Relaxed structures from a DFT study of Si on Zr's site in ZrO2 (P21/c)

They can include metastable forms and reference structures, such as a clean host or a free molecule. Learned potentials proposed many of the starting structures, and made any amorphous part.

A periodic cell (O96SiZr47, charge +1, net moment 1 μB), relaxed in HSE06:
144
Lattice="-4.2653 -10.3944 -5.2491 4.2653 -10.3944 5.2491 -11.1837 5.1972 5.2491" pbc="T T T"
Zr -3.382 -10.195 -3.718
O -4.961 -9.08 -2.759
O -4.465 -11.736 -2.487
O -4.5 -6.55 -2.516
O -2.556 -14.63 -1.869
O -2.597 -9.469 -1.87
O -2.613 -4.272 -1.862
O -7.741 -9.507 -1.838
Zr -6.043 -10.63 -1.524
Zr -6.031 -5.406 -1.528
Zr -3.798 -13.226 -1.085
Zr -8.945 -8.03 -1.113
Zr -3.806 -8.009 -1.122
O -2.149 -17.304 -0.789
O -7.26 -12.098 -0.759
O -7.282 -6.863 -0.782
O -2.131 -6.872 -0.787
O -2.15 -12.019 -0.691
O -12.424 -6.846 -0.737
O -0.236 -9.135 -0.159
O -10.492 -3.905 -0.151
O -0.241 -19.538 -0.118
O -5.359 -14.347 -0.109
O -0.201 -14.331 -0.13
O -10.511 -9.122 -0.128
O -5.396 -9.122 -0.127
O -5.402 -3.922 -0.129
O -0.208 -3.932 -0.116
O -4.936 -11.654 0.133
O -4.933 -6.452 0.113
O -10.073 -6.443 0.111
O -4.782 -1.44 0.322
O -3.067 -8.689 0.75
O -8.142 -3.458 0.691
O -2.999 -13.943 0.758
O -8.188 -8.7 0.776
O -2.986 -3.574 0.756
O -13.331 -3.545 0.756
Zr -1.395 -17.996 1.086
Zr -6.493 -12.778 1.11
Zr -1.218 -12.834 1.09
Zr -11.631 -7.573 1.099
Zr -1.343 -7.582 1.107
Zr -6.52 -7.54 1.073
Zr -11.673 -2.393 1.1
Zr -1.337 -2.408 1.094
Zr -6.426 -2.364 1.156
Zr 0.906 -15.39 1.531
Zr -4.222 -15.347 1.527
Zr -9.398 -10.181 1.528
Zr 0.841 -10.211 1.547
Zr -4.302 -10.128 1.458
Zr -4.223 -4.958 1.503
Zr 0.897 -4.979 1.536
Zr -9.385 -4.939 1.489
Zr -4.225 0.135 1.535
O -2.54 -11.299 1.557
O -7.702 -6.061 1.824
O -2.589 -16.536 1.864
O -7.682 -11.307 1.862
O -12.878 -6.158 1.887
O -2.587 -6.152 1.895
O -2.523 -0.931 1.872
O -7.751 -1.004 1.963
O -0.538 -8.939 2.413
O -0.69 -14.331 2.497
O -5.804 -14.239 2.516
O -10.946 -9.063 2.502
O -5.804 -9.024 2.504
O -10.961 -3.861 2.477
O -0.668 -3.871 2.518
O -5.795 -3.847 2.515
O -5.795 1.337 2.473
O -0.107 -11.845 2.593
O -10.493 -6.513 2.71
O -5.399 -6.5 2.737
O -5.371 -16.906 2.752
O -10.52 -11.725 2.767
O -5.325 -11.684 2.762
O -0.224 -6.473 2.784
O -10.525 -1.318 2.759
O -5.388 -1.313 2.826
O -3.418 -9.416 3.295
O -8.561 1.033 3.272
O -8.613 -14.677 3.383
O -3.433 -14.572 3.371
O -8.6 -9.48 3.394
O 1.692 -9.502 3.396
O -3.48 -4.29 3.405
O -8.607 -4.226 3.352
Zr -6.934 -15.815 3.739
Zr -12.095 -10.636 3.733
Zr -6.942 -10.615 3.738
Zr -12.076 -5.413 3.711
Zr -6.963 -5.377 3.719
Zr -1.803 -5.434 3.737
Zr -12.13 -0.198 3.745
Zr -6.949 -0.222 3.755
Zr -4.69 -13.179 4.145
Zr 0.403 -13.137 4.13
Zr 0.437 -8.074 4.075
Zr -9.824 -8.004 4.121
Zr -4.788 -7.916 4.097
Zr -9.857 -13.226 4.152
Zr -9.851 -2.819 4.179
Zr -4.685 -2.829 4.179
Zr -9.833 2.386 4.158
O -8.109 -6.893 4.445
O -8.157 -12.079 4.471
O 2.16 -12.09 4.474
O -3.049 -6.915 4.538
O -8.197 -1.617 4.541
O -2.983 -11.631 4.619
Si -2.719 -10.03 4.616
O -1.284 -9.323 5.04
O -6.258 -3.945 5.141
O -6.181 -9.115 5.158
O -10.924 -6.474 5.285
O -10.996 -11.683 5.38
O -5.832 -11.67 5.379
O -5.778 -6.49 5.372
O -0.697 -6.524 5.393
O -10.977 -1.267 5.388
O -5.819 -1.28 5.409
O -10.949 3.913 5.376
O -3.66 -9.166 5.734
O -9.06 -8.719 6.004
O 1.115 -8.732 5.983
O -9.06 -3.545 5.995
O -3.9 -3.548 6.035
O -9.028 1.632 5.979
Zr -7.4 -7.578 6.361
Zr -2.182 -7.545 6.397
Zr -7.407 -2.387 6.368
Zr -5.191 -10.261 6.844
Zr -5.146 -4.983 6.791
O -8.591 -11.317 7.099
O -3.487 -6.225 7.134
O -8.556 -6.099 7.078
O -8.612 -0.939 7.141
O -6.708 -9.074 7.761
O -6.689 -3.869 7.761
O -6.238 -6.539 7.997
Zr -7.822 -5.438 8.972

A periodic cell (O96SiZr47, charge +1, net moment 1 μB), relaxed in HSE06:
144
Lattice="-4.2653 -10.3944 -5.2491 4.2653 -10.3944 5.2491 -11.1837 5.1972 5.2491" pbc="T T T"
Zr -3.38 -10.192 -3.724
O -4.961 -9.08 -2.755
O -4.461 -11.732 -2.486
O -4.499 -6.554 -2.51
O -2.57 -14.656 -1.857
O -2.593 -9.467 -1.882
O -2.617 -4.268 -1.861
O -7.737 -9.508 -1.835
Zr -6.037 -10.628 -1.519
Zr -6.028 -5.405 -1.529
Zr -3.78 -13.214 -1.095
Zr -8.943 -8.029 -1.112
Zr -3.806 -8.023 -1.117
O -2.145 -17.313 -0.791
O -7.248 -12.098 -0.756
O -7.273 -6.867 -0.788
O -2.142 -6.876 -0.77
O -2.107 -12.05 -0.743
O -12.418 -6.852 -0.746
O -0.229 -9.138 -0.163
O -10.485 -3.9 -0.157
O -0.241 -19.539 -0.117
O -5.351 -14.347 -0.111
O -0.203 -14.333 -0.125
O -10.51 -9.12 -0.125
O -5.389 -9.122 -0.12
O -5.4 -3.924 -0.132
O -0.209 -3.935 -0.117
O -4.916 -11.655 0.149
O -4.926 -6.46 0.119
O -10.069 -6.44 0.107
O -4.782 -1.44 0.323
O -3.019 -8.779 0.743
O -8.138 -3.456 0.69
O -3.006 -13.911 0.764
O -8.187 -8.698 0.774
O -2.987 -3.577 0.75
O -13.331 -3.541 0.752
Zr -1.393 -17.996 1.087
Zr -6.496 -12.776 1.116
Zr -1.226 -12.825 1.083
Zr -11.629 -7.57 1.097
Zr -1.337 -7.588 1.11
Zr -6.519 -7.542 1.074
Zr -11.672 -2.392 1.102
Zr -1.34 -2.411 1.092
Zr -6.427 -2.362 1.162
Zr 0.904 -15.389 1.532
Zr -4.224 -15.345 1.526
Zr -9.401 -10.178 1.529
Zr 0.855 -10.206 1.541
Zr -4.303 -10.138 1.487
Zr -4.22 -4.961 1.502
Zr 0.898 -4.982 1.536
Zr -9.381 -4.935 1.484
Zr -4.222 0.134 1.54
O -2.752 -11.579 1.842
O -7.698 -6.059 1.821
O -2.579 -16.521 1.851
O -7.695 -11.306 1.86
O -2.594 -6.172 1.9
O -12.866 -6.137 1.856
O -2.52 -0.933 1.875
O -7.755 -1.008 1.98
O -0.536 -8.947 2.413
O -0.687 -14.322 2.493
O -5.798 -14.238 2.512
O -10.954 -9.062 2.506
O -5.797 -9.025 2.505
O -10.953 -3.857 2.47
O -0.667 -3.87 2.512
O -5.789 -3.849 2.517
O -5.792 1.339 2.478
O -0.143 -11.82 2.584
O -5.364 -16.903 2.75
O -10.489 -6.515 2.706
O -5.399 -6.501 2.741
O -10.52 -11.726 2.767
O -5.372 -11.685 2.78
O -0.225 -6.479 2.783
O -10.53 -1.316 2.767
O -5.385 -1.313 2.828
O -3.409 -9.411 3.306
O -8.603 -4.223 3.349
O -8.563 1.029 3.281
O -8.61 -14.674 3.383
O -3.438 -14.585 3.375
O -8.604 -9.47 3.389
O 1.696 -9.502 3.396
O -3.472 -4.288 3.401
Zr -6.931 -15.812 3.739
Zr -12.095 -10.638 3.735
Zr -6.954 -10.614 3.747
Zr -12.077 -5.422 3.701
Zr -6.963 -5.377 3.719
Zr -1.796 -5.433 3.739
Zr -12.138 -0.201 3.75
Zr -6.948 -0.223 3.761
Zr -4.678 -13.172 4.14
Zr 0.394 -13.13 4.124
Zr 0.441 -8.077 4.076
Zr -9.83 -8.002 4.123
Zr -4.785 -7.91 4.104
Zr -9.858 -13.225 4.152
Zr -9.85 -2.82 4.176
Zr -4.679 -2.83 4.179
Zr -9.833 2.385 4.159
O -8.11 -6.89 4.447
O -8.166 -12.072 4.478
O 2.152 -12.089 4.472
O -3.047 -6.91 4.544
O -8.197 -1.616 4.547
Si -2.72 -10.024 4.633
O -2.995 -11.619 4.661
O -1.282 -9.32 5.049
O -6.253 -3.945 5.14
O -6.18 -9.113 5.16
O -10.92 -6.467 5.292
O -10.997 -11.684 5.381
O -5.837 -11.669 5.39
O -5.777 -6.49 5.375
O -0.692 -6.524 5.393
O -10.98 -1.271 5.392
O -5.817 -1.279 5.407
O -10.954 3.911 5.374
O -3.66 -9.157 5.747
O -9.057 -8.724 6.002
O 1.116 -8.732 5.987
O -9.052 -3.547 5.993
O -3.898 -3.548 6.034
O -9.034 1.639 5.989
Zr -7.398 -7.582 6.361
Zr -2.178 -7.541 6.401
Zr -7.402 -2.385 6.368
Zr -5.145 -4.983 6.793
Zr -5.192 -10.264 6.851
O -8.596 -11.321 7.109
O -3.482 -6.219 7.134
O -8.558 -6.107 7.083
O -8.609 -0.939 7.139
O -6.709 -9.076 7.763
O -6.688 -3.871 7.762
O -6.236 -6.54 7.997
Zr -7.821 -5.44 8.973

A periodic cell (O96SiZr47), relaxed in HSE06:
144
Lattice="-4.2653 -10.3944 -5.2491 4.2653 -10.3944 5.2491 -11.1837 5.1972 5.2491" pbc="T T T"
Zr -3.387 -10.172 -3.748
O -4.955 -9.068 -2.698
O -4.463 -6.541 -2.502
O -4.514 -11.715 -2.427
O -7.758 -9.486 -1.853
O -2.594 -9.464 -1.856
O -2.58 -4.255 -1.88
O -2.608 -14.69 -1.836
Zr -6.058 -10.607 -1.5
Zr -6.054 -5.437 -1.541
Zr -3.813 -13.21 -1.09
Zr -8.958 -8.016 -1.104
Zr -3.807 -8.021 -1.09
O -2.079 -17.335 -0.818
O -7.262 -12.085 -0.77
O -2.12 -12.081 -0.78
O -12.451 -6.864 -0.771
O -7.253 -6.899 -0.788
O -2.115 -6.859 -0.758
O -5.37 -14.35 -0.118
O -0.235 -14.302 -0.129
O -10.522 -9.124 -0.126
O -5.367 -9.13 -0.097
O -0.25 -9.111 -0.136
O -0.24 -3.956 -0.117
O -10.508 -3.933 -0.13
O -5.37 -3.933 -0.145
O -0.158 -19.463 -0.008
O -10.082 -6.463 0.105
O -4.925 -6.461 0.135
O -4.932 -11.665 0.157
O -3.026 -3.49 0.726
O -3.047 -13.886 0.797
O -8.183 -8.702 0.768
O -3.021 -8.702 0.788
O -13.264 -3.561 0.756
O -8.183 -3.496 0.778
Zr -1.29 -18.029 1.087
Zr -6.49 -12.777 1.108
Zr -1.354 -12.772 1.091
Zr -11.649 -7.567 1.089
Zr -6.493 -7.574 1.109
Zr -1.338 -7.557 1.102
Zr -11.652 -2.379 1.081
Zr -6.492 -2.374 1.098
Zr -1.304 -2.355 1.136
Zr 0.831 -10.154 1.437
Zr -4.232 -15.391 1.525
Zr 0.894 -15.383 1.512
Zr -9.404 -10.175 1.522
Zr -4.251 -10.168 1.535
Zr -9.4 -4.973 1.516
Zr -4.232 -4.956 1.51
Zr 0.906 -4.98 1.525
Zr -4.249 0.21 1.527
O -2.532 -16.499 1.823
O -7.702 -11.311 1.845
O -2.536 -11.277 1.84
O -7.693 -6.094 1.833
O -2.545 -6.099 1.847
O -7.698 -0.893 1.835
O -2.554 -0.911 1.843
O -12.832 -6.105 1.855
O -5.816 -14.263 2.499
O -0.665 -14.261 2.497
O -5.807 -9.051 2.515
O -0.56 -9.058 2.527
O -10.977 -9.042 2.499
O -5.805 -3.859 2.476
O -0.662 -3.854 2.504
O -10.95 -3.848 2.501
O -5.822 1.34 2.494
O -5.372 -16.919 2.727
O -0.226 -11.73 2.743
O -10.498 -6.519 2.73
O -5.371 -1.325 2.739
O -10.514 -11.657 2.759
O -5.365 -11.724 2.758
O -5.364 -6.517 2.781
O -0.211 -6.539 2.754
O -10.517 -1.302 2.754
O -8.613 -14.674 3.391
O -3.483 -14.697 3.405
O 1.903 -9.69 3.365
O -8.618 -9.458 3.368
O -3.459 -9.462 3.402
O -8.625 -4.283 3.392
O -3.46 -4.265 3.372
O -8.646 0.933 3.414
Zr -6.945 -15.811 3.717
Zr -12.078 -10.606 3.724
Zr -6.953 -10.632 3.727
Zr -1.783 -10.623 3.734
Zr -12.1 -5.413 3.692
Zr -6.939 -5.409 3.724
Zr -1.772 -5.42 3.722
Zr -12.089 -0.221 3.728
Zr -6.958 -0.194 3.722
Zr -4.694 -13.216 4.147
Zr 0.434 -13.235 4.129
Zr -9.853 -8.02 4.115
Zr -9.835 -2.806 4.134
Zr -4.69 -2.812 4.128
Zr -9.892 -13.256 4.154
Zr -4.685 -8.015 4.157
Zr 0.517 -8.037 4.169
Zr -9.91 2.447 4.221
O 2.246 -12.064 4.396
O -8.148 -1.687 4.448
O -8.163 -12.072 4.472
O -2.984 -12.086 4.461
O -8.151 -6.879 4.46
O -3.002 -6.859 4.486
O -6.268 -9.127 5.13
O -1.093 -9.142 5.117
O -6.252 -3.931 5.082
O -10.977 -6.448 5.338
O -5.803 -11.654 5.372
O -0.642 -11.672 5.363
O -10.963 -11.631 5.367
O -0.62 -6.506 5.351
O -10.951 -1.277 5.376
O -5.808 -1.263 5.366
O -5.837 -6.475 5.471
O -10.844 3.781 5.593
O -9.05 -8.777 5.951
O -3.913 -8.715 6.012
O 1.236 -8.721 6.006
O -9.071 -3.538 6.015
O -3.913 -3.531 5.999
O -9.057 1.66 6.013
Zr -7.39 -7.648 6.295
Zr -2.233 -7.57 6.35
Zr -7.366 -2.355 6.35
Zr -5.125 -10.163 6.796
Zr -5.151 -4.904 6.788
O -8.59 -11.307 7.106
O -8.806 -6.304 7.052
O -3.495 -6.153 7.13
O -8.593 -0.91 7.095
O -6.592 -3.72 7.667
O -6.672 -8.978 7.756
O -6.716 -6.34 8.213
Si -8.301 -5.827 8.559

A periodic cell (O96SiZr47, charge -1, net moment 1 μB), relaxed in HSE06:
144
Lattice="-4.2653 -10.3944 -5.2491 4.2653 -10.3944 5.2491 -11.1837 5.1972 5.2491" pbc="T T T"
Zr -3.367 -10.175 -3.735
O -4.933 -9.064 -2.769
O -4.484 -11.738 -2.501
O -4.481 -6.537 -2.527
O -2.611 -14.683 -1.837
O -7.75 -9.492 -1.837
O -2.606 -9.5 -1.85
O -2.619 -4.323 -1.814
Zr -6.047 -10.612 -1.528
Zr -6.044 -5.425 -1.528
Zr -3.813 -13.207 -1.092
Zr -8.943 -8.013 -1.065
Zr -3.806 -8.011 -1.116
O -2.11 -17.283 -0.788
O -7.247 -12.099 -0.798
O -2.119 -12.078 -0.769
O -12.41 -6.886 -0.782
O -7.253 -6.884 -0.768
O -2.089 -6.917 -0.794
O -5.359 -9.122 -0.168
O -0.221 -19.518 -0.136
O -5.373 -14.328 -0.124
O -0.254 -14.323 -0.122
O -10.542 -9.126 -0.127
O -0.223 -9.129 -0.123
O -10.529 -3.942 -0.124
O -5.386 -3.947 -0.117
O -0.238 -3.936 -0.094
O -4.933 -11.647 0.127
O -10.084 -6.466 0.127
O -4.894 -6.475 0.072
O -3.051 -13.877 0.794
O -8.213 -8.7 0.786
O -3.051 -8.696 0.788
O -13.344 -3.498 0.783
O -8.185 -3.513 0.783
O -3.061 -3.476 0.808
Zr -1.333 -17.967 1.087
Zr -6.512 -12.764 1.111
Zr -1.349 -12.756 1.112
Zr -11.641 -7.579 1.1
Zr -6.465 -7.581 1.134
Zr -1.348 -7.586 1.097
Zr -11.643 -2.373 1.084
Zr -6.5 -2.372 1.107
Zr -1.356 -2.389 1.099
Zr -4.241 -15.352 1.535
Zr 0.902 -15.361 1.52
Zr -9.392 -10.178 1.532
Zr -4.301 -10.153 1.517
Zr 0.921 -10.18 1.525
Zr -9.39 -4.985 1.544
Zr -4.29 -5.019 1.534
Zr 0.898 -4.986 1.529
Zr -4.241 0.217 1.53
O -2.547 -16.491 1.834
O -7.73 -11.331 1.844
O -12.859 -6.109 1.839
O -2.526 -6.078 1.823
O -7.703 -0.892 1.83
O -2.539 -0.884 1.829
O -2.557 -11.279 1.874
O -7.777 -6.164 1.867
O -5.927 -9.19 2.358
O -5.823 -14.26 2.503
O -0.672 -14.253 2.506
O -10.98 -9.065 2.502
O -0.666 -9.066 2.507
O -10.973 -3.857 2.506
O -0.687 -3.878 2.52
O -5.813 -3.815 2.509
O -5.809 1.353 2.509
O -5.426 -6.432 2.607
O -10.523 -11.733 2.74
O -10.508 -1.322 2.738
O -5.364 -1.301 2.746
O -5.348 -16.914 2.763
O -5.351 -11.737 2.751
O -0.21 -11.731 2.758
O -10.54 -6.533 2.757
O -0.211 -6.535 2.754
O -8.611 0.959 3.346
O -8.635 -14.696 3.412
O -3.482 -14.688 3.407
O -8.656 -9.505 3.423
O 1.663 -9.492 3.418
O -3.487 -9.44 3.444
O -8.625 -4.292 3.414
O -3.503 -4.341 3.439
Zr -6.941 -15.807 3.731
Zr -12.081 -10.608 3.719
Zr -1.75 -10.64 3.731
Zr -6.888 -10.546 3.735
Zr -6.892 -5.474 3.723
Zr -12.089 -5.414 3.725
Zr -1.783 -5.397 3.702
Zr -12.086 -0.22 3.734
Zr -6.946 -0.208 3.714
Zr -9.819 -13.202 4.14
Zr 0.462 -8.02 4.147
Zr -9.832 -2.832 4.144
Zr -4.701 -2.814 4.144
Zr -4.699 -13.211 4.153
Zr 0.462 -13.23 4.169
Zr -9.845 -8.017 4.158
Zr -9.852 2.382 4.156
Si -4.11 -8.187 4.338
O -2.919 -7.027 4.42
O -8.121 -12.087 4.463
O -2.982 -12.087 4.462
O 2.163 -12.101 4.464
O -8.162 -6.906 4.467
O -8.156 -1.665 4.464
O -1.102 -9.138 5.138
O -6.266 -3.885 5.111
O -6.392 -9.242 5.275
O -10.951 -11.65 5.358
O -5.767 -11.704 5.372
O -0.65 -11.664 5.372
O -10.972 -6.455 5.382
O -0.671 -6.454 5.387
O -5.902 -6.363 5.427
O -10.957 -1.264 5.373
O -5.807 -1.255 5.362
O -10.962 3.931 5.374
O -3.887 -8.724 5.921
O 1.216 -8.683 6.039
O -9.078 -3.492 6.033
O -3.928 -3.507 6.025
O -9.076 1.68 6.024
O -9.122 -8.669 6.059
Zr -7.335 -7.591 6.313
Zr -7.366 -2.377 6.337
Zr -2.15 -7.556 6.41
Zr -5.197 -10.188 6.774
Zr -5.155 -4.978 6.754
O -8.578 -11.289 7.091
O -8.584 -6.098 7.1
O -3.419 -6.119 7.065
O -8.586 -0.901 7.09
O -6.703 -3.863 7.741
O -6.716 -9.054 7.818
O -6.24 -6.534 8.013
Zr -7.812 -5.427 8.963

A periodic cell (O96SiZr47, charge +1, net moment 1 μB), relaxed in DD-r2SCAN (20.6% exact exchange):
144
Lattice="-4.2734 -10.3983 -5.2344 4.2734 -10.3983 5.2344 -11.1317 5.1992 5.2344" pbc="T T T"
Zr -3.386 -10.201 -3.711
O -4.963 -9.08 -2.746
O -4.454 -11.741 -2.487
O -4.489 -6.553 -2.516
O -2.611 -9.493 -1.851
O -2.573 -14.662 -1.847
O -7.739 -9.527 -1.817
O -2.626 -4.292 -1.842
Zr -6.027 -10.626 -1.52
Zr -6.017 -5.402 -1.526
Zr -3.782 -13.22 -1.086
Zr -8.925 -8.027 -1.112
Zr -3.801 -8.009 -1.121
O -2.131 -17.329 -0.803
O -7.22 -12.121 -0.774
O -12.376 -6.864 -0.751
O -7.25 -6.881 -0.798
O -2.114 -6.895 -0.802
O -2.115 -12.059 -0.725
O -0.244 -9.142 -0.153
O -0.247 -19.546 -0.114
O -5.347 -14.352 -0.104
O -0.204 -14.34 -0.127
O -10.486 -9.126 -0.125
O -5.393 -9.122 -0.121
O -10.465 -3.904 -0.146
O -5.392 -3.922 -0.127
O -0.212 -3.936 -0.112
O -4.901 -11.652 0.132
O -4.91 -6.452 0.106
O -10.034 -6.441 0.103
O -4.762 -1.436 0.311
O -8.123 -3.445 0.699
O -3 -13.92 0.773
O -8.177 -8.68 0.791
O -3.063 -8.689 0.755
O -2.986 -3.56 0.768
O -13.304 -3.524 0.769
Zr -1.385 -18.007 1.081
Zr -6.465 -12.785 1.107
Zr -1.208 -12.845 1.082
Zr -11.59 -7.579 1.094
Zr -1.335 -7.592 1.104
Zr -6.497 -7.544 1.069
Zr -11.631 -2.398 1.098
Zr -1.328 -2.414 1.091
Zr -6.403 -2.366 1.151
Zr -4.205 -15.355 1.52
Zr 0.91 -15.402 1.522
Zr -9.366 -10.189 1.522
Zr 0.841 -10.217 1.544
Zr -4.295 -10.126 1.462
Zr -4.208 -4.964 1.498
Zr 0.9 -4.987 1.531
Zr -9.352 -4.943 1.484
Zr -4.206 0.132 1.527
O -2.548 -11.321 1.606
O -2.559 -16.521 1.84
O -7.636 -11.288 1.836
O -7.656 -6.041 1.802
O -2.492 -0.91 1.848
O -12.816 -6.134 1.854
O -2.562 -6.142 1.875
O -7.714 -0.995 1.952
O -0.541 -8.945 2.414
O -0.679 -14.332 2.489
O -5.781 -14.24 2.513
O -10.913 -9.065 2.498
O -5.787 -9.024 2.504
O -10.924 -3.859 2.474
O -0.663 -3.87 2.513
O -5.773 -3.845 2.512
O -5.774 1.339 2.467
O -0.11 -11.844 2.586
O -5.336 -16.912 2.737
O -10.442 -6.517 2.696
O -5.364 -6.503 2.723
O -10.47 -11.731 2.751
O -5.298 -11.685 2.754
O -0.206 -6.478 2.77
O -10.479 -1.32 2.751
O -5.353 -1.313 2.811
O -3.393 -9.422 3.287
O -8.528 1.028 3.269
O -8.586 -14.698 3.388
O -3.418 -14.59 3.373
O -8.578 -9.502 3.4
O 1.684 -9.524 3.403
O -3.469 -4.308 3.41
O -8.579 -4.241 3.356
Zr -6.896 -15.814 3.729
Zr -12.043 -10.636 3.72
Zr -6.909 -10.613 3.731
Zr -12.029 -5.417 3.7
Zr -6.925 -5.373 3.708
Zr -1.778 -5.428 3.725
Zr -12.08 -0.194 3.735
Zr -6.911 -0.218 3.744
Zr -9.814 -13.224 4.139
Zr -4.655 -13.173 4.134
Zr 0.419 -13.139 4.115
Zr 0.448 -8.072 4.064
Zr -9.78 -8.001 4.106
Zr -4.754 -7.913 4.085
Zr -9.789 2.394 4.145
Zr -9.81 -2.816 4.168
Zr -4.653 -2.823 4.166
O -8.102 -12.102 4.441
O 2.185 -12.115 4.443
O -8.051 -6.913 4.414
O -3.01 -6.927 4.514
O -8.146 -1.63 4.518
O -2.954 -11.63 4.602
Si -2.69 -10.034 4.6
O -1.261 -9.331 5.026
O -6.147 -9.116 5.148
O -6.225 -3.946 5.13
O -10.864 -6.473 5.272
O -10.935 -11.687 5.357
O -5.788 -11.67 5.362
O -5.733 -6.488 5.353
O -0.667 -6.525 5.372
O -10.92 -1.268 5.37
O -5.772 -1.279 5.386
O -10.891 3.917 5.355
O -3.626 -9.169 5.716
O -9.023 -8.703 6.001
O 1.122 -8.715 5.983
O -9.023 -3.531 5.995
O -3.875 -3.53 6.034
O -8.99 1.649 5.976
Zr -7.353 -7.583 6.343
Zr -7.359 -2.392 6.349
Zr -2.148 -7.552 6.377
Zr -5.149 -10.265 6.824
Zr -5.106 -4.987 6.772
O -8.494 -6.084 7.043
O -8.522 -11.3 7.061
O -3.44 -6.215 7.101
O -8.545 -0.923 7.105
O -6.663 -9.075 7.743
O -6.646 -3.869 7.744
O -6.185 -6.541 7.969
Zr -7.765 -5.434 8.946

A periodic cell (O96SiZr47), relaxed in DD-r2SCAN (20.6% exact exchange):
144
Lattice="-4.2734 -10.3983 -5.2344 4.2734 -10.3983 5.2344 -11.1317 5.1992 5.2344" pbc="T T T"
Zr -3.398 -10.187 -3.735
O -4.961 -9.072 -2.683
O -4.454 -6.548 -2.496
O -4.505 -11.724 -2.425
O -2.595 -4.278 -1.855
O -2.627 -14.724 -1.807
O -7.763 -9.518 -1.824
O -2.613 -9.496 -1.826
Zr -6.047 -10.613 -1.492
Zr -6.043 -5.438 -1.532
Zr -3.811 -13.214 -1.084
Zr -8.94 -8.018 -1.099
Zr -3.804 -8.023 -1.083
O -2.061 -17.366 -0.831
O -7.231 -12.119 -0.782
O -2.102 -12.114 -0.795
O -12.404 -6.893 -0.785
O -7.218 -6.93 -0.804
O -2.099 -6.886 -0.773
O -5.365 -14.361 -0.109
O -0.245 -14.317 -0.119
O -10.502 -9.134 -0.118
O -5.362 -9.14 -0.088
O -0.26 -9.122 -0.127
O -0.248 -3.962 -0.11
O -10.489 -3.941 -0.121
O -5.363 -3.939 -0.135
O -0.171 -19.486 -0.008
O -10.047 -6.468 0.101
O -4.905 -6.465 0.132
O -4.912 -11.673 0.153
O -3.028 -3.476 0.741
O -3.056 -13.871 0.819
O -8.177 -8.686 0.789
O -3.03 -8.686 0.809
O -13.247 -3.54 0.78
O -8.176 -3.48 0.799
Zr -1.286 -18.045 1.088
Zr -6.47 -12.795 1.107
Zr -1.346 -12.787 1.091
Zr -11.613 -7.58 1.089
Zr -6.471 -7.586 1.109
Zr -1.331 -7.57 1.102
Zr -11.615 -2.389 1.08
Zr -6.47 -2.385 1.098
Zr -1.297 -2.362 1.133
Zr 0.828 -10.167 1.437
Zr -4.217 -15.407 1.522
Zr 0.893 -15.399 1.511
Zr -9.374 -10.189 1.52
Zr -4.237 -10.183 1.533
Zr -9.371 -4.985 1.513
Zr -4.217 -4.967 1.51
Zr 0.905 -4.991 1.523
Zr -4.235 0.2 1.526
O -2.502 -16.486 1.801
O -7.659 -11.299 1.822
O -2.503 -11.26 1.816
O -12.777 -6.09 1.833
O -7.649 -6.078 1.81
O -2.514 -6.083 1.825
O -7.653 -0.876 1.812
O -2.528 -0.897 1.826
O -5.8 -14.273 2.5
O -0.663 -14.268 2.5
O -10.946 -9.05 2.5
O -5.791 -9.058 2.516
O -0.561 -9.068 2.528
O -10.92 -3.853 2.502
O -5.79 -3.865 2.481
O -0.659 -3.857 2.505
O -5.805 1.338 2.495
O -5.341 -16.933 2.716
O -10.469 -11.671 2.748
O -5.334 -11.737 2.746
O -0.205 -11.739 2.732
O -0.194 -6.551 2.743
O -10.454 -6.53 2.718
O -10.471 -1.311 2.742
O -5.341 -1.334 2.729
O -5.332 -6.525 2.769
O -8.596 -14.705 3.405
O -3.479 -14.732 3.419
O 1.9 -9.704 3.374
O -8.599 -9.489 3.381
O -3.456 -9.494 3.415
O -8.607 -4.313 3.404
O -3.454 -4.292 3.383
O -8.625 0.907 3.423
Zr -6.911 -15.817 3.709
Zr -12.03 -10.61 3.717
Zr -6.919 -10.638 3.718
Zr -1.764 -10.626 3.725
Zr -12.053 -5.415 3.683
Zr -6.905 -5.411 3.715
Zr -1.752 -5.422 3.714
Zr -12.039 -0.219 3.719
Zr -6.924 -0.196 3.714
Zr -9.856 -13.262 4.146
Zr -4.667 -13.221 4.138
Zr 0.449 -13.236 4.121
Zr -9.813 -8.022 4.106
Zr -4.66 -8.017 4.148
Zr -9.795 -2.807 4.124
Zr -4.665 -2.816 4.124
Zr 0.534 -8.044 4.155
Zr -9.866 2.447 4.207
O -8.109 -12.104 4.444
O -2.942 -12.12 4.43
O 2.27 -12.08 4.365
O -8.097 -6.908 4.43
O -8.094 -1.715 4.418
O -2.962 -6.888 4.456
O -1.078 -9.151 5.109
O -6.239 -9.14 5.123
O -6.228 -3.941 5.082
O -0.614 -11.677 5.346
O -10.918 -6.454 5.321
O -0.593 -6.509 5.332
O -5.766 -1.268 5.349
O -5.759 -11.663 5.353
O -10.906 -11.642 5.351
O -10.894 -1.279 5.357
O -5.795 -6.483 5.452
O -10.789 3.781 5.569
O -9.022 -8.758 5.958
O -3.896 -8.703 6.014
O 1.238 -8.707 6.011
O -9.041 -3.523 6.017
O -3.899 -3.52 6.007
O -9.023 1.673 6.016
Zr -7.346 -7.659 6.281
Zr -2.201 -7.582 6.333
Zr -7.323 -2.367 6.336
Zr -5.087 -10.178 6.776
Zr -5.125 -4.921 6.782
O -8.729 -6.277 7.023
O -8.522 -11.291 7.069
O -3.448 -6.143 7.097
O -8.529 -0.894 7.059
O -6.633 -8.984 7.741
O -6.566 -3.73 7.66
O -6.653 -6.338 8.187
Si -8.234 -5.821 8.535
